Relaxed surfaces of STe2Cd3 (Cc)

Miller indices refer to the conventional cell with roughly a = 7.7 Å, b = 13.4 Å, c = 7.7 Å, beta = 109.5°. A slab's termination, or an adsorbate's site, needn't be the most stable one. Unless it was free, the lattice is the bulk crystal's, which may come from another functional.

A (010) slab (12 Cd, 4 S and 8 Te atoms), relaxed in r2SCAN with the first 8 atoms held:
24
Lattice="7.7293 0 0 2.5612 7.3087 0 0 0 25.8097" pbc="T T F"
Cd 8.882 6.51 11.714
S 3.865 0.004 11.803
Cd 3.879 2.566 11.88
Te 9.005 3.67 11.907
Cd 5.235 6.459 13.903
Te 10.278 7.307 14.051
Te 5.133 3.653 14.179
Cd 7.819 2.804 14.328
Te 8.863 3.617 7.099
Te 6.324 7.189 7.239
Cd 3.527 2.537 7.866
Cd 8.775 6.201 8.089
Cd 7.814 2.609 9.52
S 0.023 0.027 9.72
Te 5.203 3.712 9.695
Cd 5.084 6.571 9.697
Te 3.903 0.048 16.287
S 9.016 3.675 16.431
Cd 9.088 6.266 16.455
Cd 3.745 2.872 16.571
Cd 7.294 2.574 17.937
Cd 4.779 6.038 18.043
S 5.119 3.636 18.548
Te 10.166 7.268 18.86

A (010) slab (12 Cd, 4 S and 8 Te atoms), relaxed in r2SCAN:
24
Lattice="7.7293 0 0 2.5612 7.3087 0 0 0 25.8958" pbc="T T F"
Te 10.226 7.247 7.091
S 5.167 3.694 7.225
Cd 7.318 2.599 7.79
Cd 4.895 6.077 7.875
Cd 3.993 2.842 9.275
Te 1.35 3.719 9.612
Cd 9.237 6.555 9.636
Te 3.952 0.064 9.725
Te 5.189 3.716 11.745
S 0.068 0.046 11.835
Cd 7.796 2.615 11.9
Cd 5.085 6.548 12.072
Cd 8.949 6.548 13.824
Cd 3.931 2.615 13.995
S 3.933 0.046 14.061
Te 1.324 3.716 14.15
Te 0.087 0.064 16.171
Te 5.214 3.719 16.284
Cd 5.372 6.555 16.26
Cd 7.858 2.842 16.621
Cd 8.759 6.077 18.021
Cd 3.454 2.599 18.106
S 1.303 3.694 18.67
Te 6.361 7.247 18.805

A (101) slab (30 Cd, 10 S and 20 Te atoms), relaxed in r2SCAN with the first 12 atoms held:
60
Lattice="12.6219 0 0 0 13.4258 0 0 0 23.6495" pbc="T T F"
Cd 7.851 7.668 11.666
Cd 1.54 12.471 11.666
S 3.154 1.045 11.827
Te 9.467 1.148 11.814
Cd 1.688 3.144 11.834
Cd 7.999 3.569 11.834
Te 3.156 5.565 11.814
S 9.465 5.668 11.827
Te 9.451 10.005 11.824
Te 3.14 10.133 11.824
Cd 1.489 7.834 11.984
Cd 7.8 12.305 11.984
Te 3.252 1.122 7.126
Te 9.563 5.591 7.126
Te 3.265 10.018 7.055
Te 9.576 10.12 7.055
S 9.618 1.057 7.347
S 3.307 5.656 7.347
Cd 8.448 3.17 7.857
Cd 2.137 3.542 7.857
Cd 2.031 7.697 7.894
Cd 8.203 7.874 7.946
Cd 1.893 12.265 7.946
Cd 8.342 12.442 7.894
Cd 11.072 0.963 9.414
Cd 4.761 5.75 9.414
Cd 4.744 9.863 9.455
Cd 11.055 10.276 9.455
Cd 4.528 1.129 9.636
Te 12.594 3.335 9.585
Te 6.283 3.378 9.585
Cd 10.839 5.584 9.636
S 6.306 7.8 9.596
S 12.617 12.338 9.596
Te 12.532 7.862 9.652
Te 6.221 12.277 9.652
Cd 4.656 0.973 13.973
Cd 10.967 5.739 13.973
S 12.549 7.798 14.031
Te 6.278 7.856 14.008
S 6.238 12.341 14.031
Te 12.589 12.283 14.008
Te 6.263 3.335 14.056
Te 12.573 3.377 14.056
Cd 11.054 9.896 14.204
Cd 4.744 10.243 14.204
Cd 10.905 1.103 14.286
Cd 4.594 5.61 14.286
Cd 1.873 7.734 15.626
Cd 8.184 12.405 15.626
Cd 8.41 3.247 15.807
Cd 2.099 3.466 15.807
Cd 8.344 7.839 15.842
Cd 2.033 12.299 15.842
S 9.407 1.038 16.3
S 3.096 5.675 16.3
Te 3.429 1.153 16.522
Te 9.74 5.56 16.522
Te 3.261 9.944 16.589
Te 9.571 10.195 16.589

A (22-1) slab (24 Cd, 8 S and 16 Te atoms), relaxed in r2SCAN with the first 18 atoms held:
48
Lattice="7.7497 0 0 1.3151 14.7658 0 0 0 27.1995" pbc="T T F"
Cd 4.943 14.566 11.279
Cd 7.578 10.903 11.515
Te 4.876 11.751 11.546
Cd 2.375 7.085 12.146
Te 7.493 8.145 12.098
S 2.324 4.548 12.635
Cd 4.668 3.505 12.86
S 4.773 0.954 13.261
Cd 7.191 0.121 13.382
Te 8.678 12.105 13.818
Cd 3.64 11.306 14.042
Te 3.526 8.496 14.337
Cd 6.22 7.701 14.593
Cd 1.105 4.038 14.829
Te 6.154 4.886 14.86
Te 1.02 1.28 15.412
Cd 3.652 0.22 15.46
S 4.917 12.449 15.949
Te 4.618 11.222 6.911
Te 7.365 7.556 7.487
Cd 6.948 10.293 7.868
Te 2.193 3.962 8.032
Cd 2.012 6.691 8.518
Te 4.6 0.085 8.608
Cd 4.544 2.806 8.914
Cd 3.484 10.526 9.265
S 8.749 11.428 9.347
Cd 8.341 13.905 9.431
Cd 5.96 7.123 9.854
S 3.54 7.96 10.043
Cd 1.084 3.51 10.551
Te 6.118 4.345 10.586
Te 0.934 0.7 11.068
Cd 7.34 11.507 16.246
S 7.427 8.894 16.555
Cd 2.147 8.149 16.789
Te 2.205 5.287 17.14
Cd 4.928 4.525 17.334
Te 4.993 1.634 17.558
Cd 3.35 11.606 17.711
Cd 7.655 0.508 17.938
Cd 5.891 7.922 18.266
Te 8.647 12.605 18.526
Cd 8.03 4.366 18.922
Cd 2.805 1.901 18.988
Te 3.555 9.181 19.018
S 5.992 5.65 19.323
S 0.641 2.075 19.897
